Relaxed crystal structures

AgSrO2 (C2/m), relaxed in r2SCAN:
{"group": "C2/m", "cell": {"a": 7.23, "b": 9.511, "c": 3.587, "beta": 90.76}, "sites": [["Ag", "2a", 0, 0, 0], ["Ag", "2b", 0, 0.5, 0], ["Sr", "4f", 0.25, 0.25, 0.5], ["O", "4g", 0, 0.2168, 0], ["O", "4i", 0.2488, 0, 0.2821]]}

AgBiO2 (C2/c), relaxed in r2SCAN:
{"group": "C2/c", "cell": {"a": 7.963, "b": 7.837, "c": 5.743, "beta": 125.57}, "sites": [["Ag", "4e", 0, 0.5764, 0.25], ["Bi", "4e", 0, 0.1192, 0.25], ["O", "8f", 0.1851, 1.0585, 0.0743]]}

LiBiO2 (C2/c), relaxed in r2SCAN:
{"group": "C2/c", "cell": {"a": 7.002, "b": 9.266, "c": 5.421, "beta": 129.65}, "sites": [["Li", "4e", 0, 0.5384, 0.25], ["Bi", "4e", 0, 0.107, 0.25], ["O", "8f", 0.2397, 0.9624, 0.2691]]}

AgBiO2 (P21/m), relaxed in r2SCAN:
{"group": "P2_1/m", "cell": {"a": 6.361, "b": 5.919, "c": 4.037, "beta": 106.59}, "sites": [["Ag", "2b", 0.5, 0, 0], ["Bi", "2e", 0.0923, 0.25, 0.3126], ["O", "4f", 0.1625, 0.0059, 0.804]]}

AgBiO2 (P21/m), relaxed in r2SCAN:
{"group": "P2_1/m", "cell": {"a": 6.607, "b": 3.537, "c": 6.792, "beta": 115.57}, "sites": [["Ag", "2e", 0.5252, 0.75, 0.1779], ["Bi", "2e", 0.0571, 0.25, 0.2573], ["O", "2e", 0.182, 0.75, 0.079], ["O", "2e", 0.8715, 0.75, 0.3014]]}

BaGeO2 (C2/c), relaxed in r2SCAN:
{"group": "C2/c", "cell": {"a": 7.427, "b": 7.134, "c": 7.564, "beta": 121.93}, "sites": [["Ba", "4e", 0, 0.6112, 0.25], ["Ge", "4e", 0, 0.1034, 0.25], ["O", "8f", 0.2187, 0.9492, 0.3424]]}

BaGeO2 (Cc), relaxed in r2SCAN:
{"group": "Cc", "cell": {"a": 7.429, "b": 8.199, "c": 5.854, "beta": 122.2}, "sites": [["Ba", "4a", 0, 0.644, 0.25], ["Ge", "4a", -0.0027, 0.0827, 0.1702], ["O", "4a", 0.1967, 0.9245, 0.2808], ["O", "4a", 0.8208, 0.9819, 0.2686]]}
